Relaxed structures from a DFT study of CH3CH2CH2CH adsorbed on Al-terminated γ-TiAl(110)

They can include metastable forms and reference structures, such as a clean host or a free molecule. Learned potentials proposed many of the starting structures, and made any amorphous part.

A slab (Al48C4H8Ti36), relaxed in rev-vdW-DF2 with the first 48 atoms held:
96
Lattice="12.1905 0 0 -4.0635 11.2331 0 0 0 27.5" pbc="T T F"
Al 0 1.404 6
Al 4.064 1.404 6
Al 8.127 1.404 6
Al 0 4.212 6
Al 4.064 4.212 6
Al 8.127 4.212 6
Al 0 7.021 6
Al 4.064 7.021 6
Al 8.127 7.021 6
Al 0 9.829 6
Al 4.064 9.829 6
Al 8.127 9.829 6
Ti 2.032 0 7.404
Ti 6.095 0 7.404
Ti 10.159 0 7.404
Ti 2.032 2.808 7.404
Ti 6.095 2.808 7.404
Ti 10.159 2.808 7.404
Ti -2.032 5.617 7.404
Ti 2.032 5.617 7.404
Ti 6.095 5.617 7.404
Ti -2.032 8.425 7.404
Ti 2.032 8.425 7.404
Ti 6.095 8.425 7.404
Al 0 1.404 8.808
Al 4.064 1.404 8.808
Al 8.127 1.404 8.808
Al 0 4.212 8.808
Al 4.064 4.212 8.808
Al 8.127 4.212 8.808
Al 0 7.021 8.808
Al 4.064 7.021 8.808
Al 8.127 7.021 8.808
Al 0 9.829 8.808
Al 4.064 9.829 8.808
Al 8.127 9.829 8.808
Ti 2.032 0 10.212
Ti 6.095 0 10.212
Ti 10.159 0 10.212
Ti 2.032 2.808 10.212
Ti 6.095 2.808 10.212
Ti 10.159 2.808 10.212
Ti -2.032 5.617 10.212
Ti 2.032 5.617 10.212
Ti 6.095 5.617 10.212
Ti -2.032 8.425 10.212
Ti 2.032 8.425 10.212
Ti 6.095 8.425 10.212
Al 0 1.398 11.634
Al 4.063 1.404 11.638
Al 8.131 1.4 11.644
Al -0.008 4.199 11.632
Al 4.065 4.211 11.626
Al 8.133 4.207 11.637
Al -0.004 7.008 11.625
Al 4.065 7.034 11.629
Al 8.129 7.019 11.639
Al -0.002 9.838 11.629
Al 4.063 9.835 11.633
Al 8.13 9.828 11.636
Ti 2.049 5.612 13.02
Ti 6.069 5.628 13.035
Ti -1.999 8.414 13.029
Ti 1.996 8.43 13.022
Ti 6.097 0.003 13.068
Ti 10.171 -0.001 13.106
Ti 10.16 2.744 13.122
Ti 2.038 2.816 13.051
Ti 6.089 2.82 13.054
Ti 10.165 5.584 13.052
Ti 6.096 8.456 13.059
Ti -2.041 11.23 13.064
Al 0.049 4.238 14.343
Al 8.077 4.248 14.344
Al 3.978 9.791 14.337
Al 0.105 1.434 14.4
Al 4.061 1.409 14.361
Al 8.026 1.437 14.415
Al 4.06 4.22 14.358
Al 0.005 7.005 14.356
Al 4.053 7.033 14.354
Al 8.135 7.018 14.354
Al -0.003 9.832 14.356
Al 8.206 9.782 14.355
C 10.151 1.37 14.935
H 10.174 0.223 15.056
C 10.257 1.829 16.418
H 10.158 2.925 16.442
H 11.275 1.617 16.818
H 5.386 10.329 16.771
H 8.221 1.325 16.996
C 9.252 1.193 17.39
C 5.445 10.95 17.68
H 6.451 10.805 18.106
H 9.278 1.765 18.333
H 4.712 10.551 18.396

A slab (Al48C4H8Ti36), relaxed in rev-vdW-DF2 with the first 48 atoms held:
96
Lattice="12.1905 0 0 -4.0635 11.2331 0 0 0 27.5" pbc="T T F"
Al 0 1.404 6
Al 4.064 1.404 6
Al 8.127 1.404 6
Al 0 4.212 6
Al 4.064 4.212 6
Al 8.127 4.212 6
Al 0 7.021 6
Al 4.064 7.021 6
Al 8.127 7.021 6
Al 0 9.829 6
Al 4.064 9.829 6
Al 8.127 9.829 6
Ti 2.032 0 7.404
Ti 6.095 0 7.404
Ti 10.159 0 7.404
Ti 2.032 2.808 7.404
Ti 6.095 2.808 7.404
Ti 10.159 2.808 7.404
Ti -2.032 5.617 7.404
Ti 2.032 5.617 7.404
Ti 6.095 5.617 7.404
Ti -2.032 8.425 7.404
Ti 2.032 8.425 7.404
Ti 6.095 8.425 7.404
Al 0 1.404 8.808
Al 4.064 1.404 8.808
Al 8.127 1.404 8.808
Al 0 4.212 8.808
Al 4.064 4.212 8.808
Al 8.127 4.212 8.808
Al 0 7.021 8.808
Al 4.064 7.021 8.808
Al 8.127 7.021 8.808
Al 0 9.829 8.808
Al 4.064 9.829 8.808
Al 8.127 9.829 8.808
Ti 2.032 0 10.212
Ti 6.095 0 10.212
Ti 10.159 0 10.212
Ti 2.032 2.808 10.212
Ti 6.095 2.808 10.212
Ti 10.159 2.808 10.212
Ti -2.032 5.617 10.212
Ti 2.032 5.617 10.212
Ti 6.095 5.617 10.212
Ti -2.032 8.425 10.212
Ti 2.032 8.425 10.212
Ti 6.095 8.425 10.212
Al -0.008 1.391 11.634
Al 4.065 1.404 11.626
Al 8.133 1.401 11.635
Al -0.002 4.2 11.626
Al 4.065 4.226 11.629
Al 8.129 4.213 11.638
Al 0 7.029 11.629
Al 4.063 7.028 11.637
Al 8.13 7.02 11.635
Al 0.001 9.83 11.637
Al 4.063 9.826 11.635
Al 8.123 9.824 11.641
Ti 6.091 0.016 13.05
Ti 2.049 2.803 13.023
Ti 6.072 2.824 13.034
Ti -1.994 5.608 13.03
Ti 2.001 5.622 13.025
Ti 2.042 0.007 13.053
Ti 10.165 2.778 13.052
Ti 6.093 5.649 13.062
Ti -2.037 8.424 13.064
Ti 2.037 8.428 13.066
Ti 6.094 8.424 13.109
Ti 6.087 11.171 13.121
Al 0.05 1.429 14.345
Al 8.08 1.444 14.344
Al 8.211 6.976 14.345
Al 4.064 1.413 14.357
Al 0.005 4.199 14.357
Al 4.051 4.224 14.356
Al 8.134 4.212 14.354
Al 0 7.026 14.356
Al 3.986 6.987 14.356
Al 0.002 9.835 14.361
Al 3.957 9.867 14.4
Al 8.23 9.864 14.408
C 6.101 9.803 14.922
H 6.087 8.652 15.041
C 6.005 10.216 16.417
H 10.132 0.082 16.485
H 5.004 9.952 16.826
H 8.069 9.839 16.967
H 6.982 8.476 17.263
C 7.053 9.577 17.332
C 6.913 10.03 18.783
H 7.016 11.123 18.864
H 5.926 9.756 19.187
H 7.679 9.57 19.422

A slab (Al48C4H8Ti36), relaxed in rev-vdW-DF2 with the first 48 atoms held:
96
Lattice="12.1905 0 0 -4.0635 11.2331 0 0 0 27.5" pbc="T T F"
Al 0 1.404 6
Al 4.064 1.404 6
Al 8.127 1.404 6
Al 0 4.212 6
Al 4.064 4.212 6
Al 8.127 4.212 6
Al 0 7.021 6
Al 4.064 7.021 6
Al 8.127 7.021 6
Al 0 9.829 6
Al 4.064 9.829 6
Al 8.127 9.829 6
Ti 2.032 0 7.404
Ti 6.095 0 7.404
Ti 10.159 0 7.404
Ti 2.032 2.808 7.404
Ti 6.095 2.808 7.404
Ti 10.159 2.808 7.404
Ti -2.032 5.617 7.404
Ti 2.032 5.617 7.404
Ti 6.095 5.617 7.404
Ti -2.032 8.425 7.404
Ti 2.032 8.425 7.404
Ti 6.095 8.425 7.404
Al 0 1.404 8.808
Al 4.064 1.404 8.808
Al 8.127 1.404 8.808
Al 0 4.212 8.808
Al 4.064 4.212 8.808
Al 8.127 4.212 8.808
Al 0 7.021 8.808
Al 4.064 7.021 8.808
Al 8.127 7.021 8.808
Al 0 9.829 8.808
Al 4.064 9.829 8.808
Al 8.127 9.829 8.808
Ti 2.032 0 10.212
Ti 6.095 0 10.212
Ti 10.159 0 10.212
Ti 2.032 2.808 10.212
Ti 6.095 2.808 10.212
Ti 10.159 2.808 10.212
Ti -2.032 5.617 10.212
Ti 2.032 5.617 10.212
Ti 6.095 5.617 10.212
Ti -2.032 8.425 10.212
Ti 2.032 8.425 10.212
Ti 6.095 8.425 10.212
Al 0 1.404 11.638
Al 4.064 1.41 11.634
Al 8.124 1.407 11.642
Al 0.002 4.204 11.629
Al 4.061 4.213 11.637
Al 8.128 4.207 11.635
Al 0.003 7.033 11.625
Al 4.062 7.022 11.639
Al 8.126 7.008 11.629
Al 0.008 9.842 11.633
Al 4.057 9.834 11.637
Al 8.126 9.829 11.627
Ti -1.997 5.611 13.024
Ti 1.999 5.626 13.03
Ti -2.047 8.429 13.021
Ti 6.121 8.413 13.037
Ti 6.094 0.064 13.122
Ti 2.04 2.811 13.064
Ti 6.087 2.811 13.105
Ti 10.156 2.805 13.067
Ti 6.096 5.586 13.062
Ti 2.024 8.456 13.052
Ti -2.038 11.225 13.051
Ti 6.103 11.22 13.053
Al 8.209 4.249 14.343
Al -0.048 9.804 14.345
Al 4.111 9.792 14.346
Al 0.002 1.399 14.361
Al 3.959 1.373 14.399
Al 8.23 1.367 14.41
Al 0.002 4.208 14.356
Al 3.985 4.257 14.357
Al -0.004 7.035 14.357
Al 4.054 7.024 14.355
Al 8.139 7.009 14.355
Al 8.131 9.821 14.358
C 6.103 1.437 14.921
H 6.093 2.589 15.034
C 5.999 1.038 16.419
H 2.013 11.174 16.501
H 4.99 1.293 16.817
H 8.051 1.445 16.99
H 6.948 2.803 17.242
C 7.028 1.705 17.336
C 6.87 1.284 18.794
H 6.979 0.195 18.903
H 5.875 1.561 19.177
H 7.622 1.765 19.434

A slab (Al48C4H8Ti36), relaxed in rev-vdW-DF2 with the first 48 atoms held:
96
Lattice="12.1905 0 0 -4.0635 11.2331 0 0 0 27.5" pbc="T T F"
Al 0 1.404 6
Al 4.064 1.404 6
Al 8.127 1.404 6
Al 0 4.212 6
Al 4.064 4.212 6
Al 8.127 4.212 6
Al 0 7.021 6
Al 4.064 7.021 6
Al 8.127 7.021 6
Al 0 9.829 6
Al 4.064 9.829 6
Al 8.127 9.829 6
Ti 2.032 0 7.404
Ti 6.095 0 7.404
Ti 10.159 0 7.404
Ti 2.032 2.808 7.404
Ti 6.095 2.808 7.404
Ti 10.159 2.808 7.404
Ti -2.032 5.617 7.404
Ti 2.032 5.617 7.404
Ti 6.095 5.617 7.404
Ti -2.032 8.425 7.404
Ti 2.032 8.425 7.404
Ti 6.095 8.425 7.404
Al 0 1.404 8.808
Al 4.064 1.404 8.808
Al 8.127 1.404 8.808
Al 0 4.212 8.808
Al 4.064 4.212 8.808
Al 8.127 4.212 8.808
Al 0 7.021 8.808
Al 4.064 7.021 8.808
Al 8.127 7.021 8.808
Al 0 9.829 8.808
Al 4.064 9.829 8.808
Al 8.127 9.829 8.808
Ti 2.032 0 10.212
Ti 6.095 0 10.212
Ti 10.159 0 10.212
Ti 2.032 2.808 10.212
Ti 6.095 2.808 10.212
Ti 10.159 2.808 10.212
Ti -2.032 5.617 10.212
Ti 2.032 5.617 10.212
Ti 6.095 5.617 10.212
Ti -2.032 8.425 10.212
Ti 2.032 8.425 10.212
Ti 6.095 8.425 10.212
Al 0.008 1.419 11.629
Al 4.059 1.393 11.62
Al 8.126 1.406 11.634
Al 4.066 4.198 11.606
Al 4.066 7.04 11.607
Al -0.002 9.811 11.629
Al 4.062 9.844 11.627
Al 8.132 9.828 11.63
Al -0.008 4.244 11.658
Al 8.135 4.227 11.677
Al -0.013 6.988 11.663
Al 8.136 7.006 11.666
Ti 10.187 0.023 13.029
Ti 2.057 2.825 13.029
Ti 6.063 2.786 13.035
Ti 10.186 2.826 13.018
Ti 2.149 5.62 13.041
Ti 6.008 5.62 12.971
Ti -2.008 8.404 13.024
Ti 2.051 8.413 13.034
Ti 6.074 8.451 13.034
Ti -2.023 11.224 13.03
Ti 2.001 11.219 13.038
Ti 9.959 5.619 13.45
Al 8.133 1.366 14.338
Al 0.093 4.237 14.341
Al 4.068 9.851 14.349
Al 0.022 1.435 14.361
Al 4.054 1.387 14.358
Al 7.931 4.046 14.433
Al 4.086 4.198 14.37
Al 0.081 6.997 14.354
Al 4.088 7.045 14.373
Al 7.95 7.188 14.409
Al 0.001 9.8 14.365
Al 8.144 9.869 14.355
C 8.9 5.614 15.355
H 10.041 5.583 15.412
H 10.546 3.752 16.779
C 8.451 5.74 16.826
H 7.374 5.981 16.875
H 8.099 3.651 17.288
H 8.982 6.597 17.288
C 8.703 4.489 17.687
C 10.169 4.077 17.762
H -1.39 4.911 18.109
H 10.309 3.236 18.457
H 8.315 4.693 18.7

A slab (Al48C4H8Ti36), relaxed in rev-vdW-DF2 with the first 48 atoms held:
96
Lattice="12.1905 0 0 -4.0635 11.2331 0 0 0 27.5" pbc="T T F"
Al 0 1.404 6
Al 4.064 1.404 6
Al 8.127 1.404 6
Al 0 4.212 6
Al 4.064 4.212 6
Al 8.127 4.212 6
Al 0 7.021 6
Al 4.064 7.021 6
Al 8.127 7.021 6
Al 0 9.829 6
Al 4.064 9.829 6
Al 8.127 9.829 6
Ti 2.032 0 7.404
Ti 6.095 0 7.404
Ti 10.159 0 7.404
Ti 2.032 2.808 7.404
Ti 6.095 2.808 7.404
Ti 10.159 2.808 7.404
Ti -2.032 5.617 7.404
Ti 2.032 5.617 7.404
Ti 6.095 5.617 7.404
Ti -2.032 8.425 7.404
Ti 2.032 8.425 7.404
Ti 6.095 8.425 7.404
Al 0 1.404 8.808
Al 4.064 1.404 8.808
Al 8.127 1.404 8.808
Al 0 4.212 8.808
Al 4.064 4.212 8.808
Al 8.127 4.212 8.808
Al 0 7.021 8.808
Al 4.064 7.021 8.808
Al 8.127 7.021 8.808
Al 0 9.829 8.808
Al 4.064 9.829 8.808
Al 8.127 9.829 8.808
Ti 2.032 0 10.212
Ti 6.095 0 10.212
Ti 10.159 0 10.212
Ti 2.032 2.808 10.212
Ti 6.095 2.808 10.212
Ti 10.159 2.808 10.212
Ti -2.032 5.617 10.212
Ti 2.032 5.617 10.212
Ti 6.095 5.617 10.212
Ti -2.032 8.425 10.212
Ti 2.032 8.425 10.212
Ti 6.095 8.425 10.212
Al 0.002 1.404 11.636
Al 4.064 1.414 11.63
Al 8.125 1.41 11.636
Al -0.007 4.207 11.644
Al 4.065 4.213 11.64
Al 8.128 4.21 11.63
Al -0.009 7.007 11.635
Al 4.065 7.019 11.628
Al 8.134 7.018 11.635
Al -0.001 9.817 11.626
Al 4.064 9.84 11.629
Al 8.129 9.83 11.639
Ti 6.066 0.005 13.025
Ti 2.049 8.417 13.024
Ti 6.074 8.439 13.035
Ti -1.992 11.227 13.031
Ti 10.155 0.03 13.061
Ti 2.025 2.809 13.069
Ti 6.109 2.813 13.067
Ti 10.146 2.805 13.104
Ti 2.038 5.622 13.056
Ti 6.098 5.632 13.051
Ti 10.148 5.554 13.127
Ti -2.024 8.396 13.051
Al 0.082 1.358 14.343
Al 0.049 7.046 14.345
Al 8.086 7.062 14.346
Al 4.066 1.412 14.356
Al 8.052 1.367 14.358
Al 4.069 4.219 14.363
Al 8.029 4.249 14.397
Al 0.092 4.251 14.415
Al 4.064 7.027 14.358
Al 0.006 9.817 14.357
Al 4.05 9.838 14.356
Al 8.133 9.829 14.353
C 10.183 4.178 14.936
H 10.163 3.024 15.032
C 9.941 4.55 16.431
H 10.139 5.627 16.568
H 8.854 4.437 16.668
H 0.596 3.926 16.804
H 10.63 2.651 17.225
C 10.698 3.723 17.484
C -0.034 4.125 17.691
H 0.057 5.197 17.923
H 10.166 3.836 18.444
H 0.418 3.555 18.516
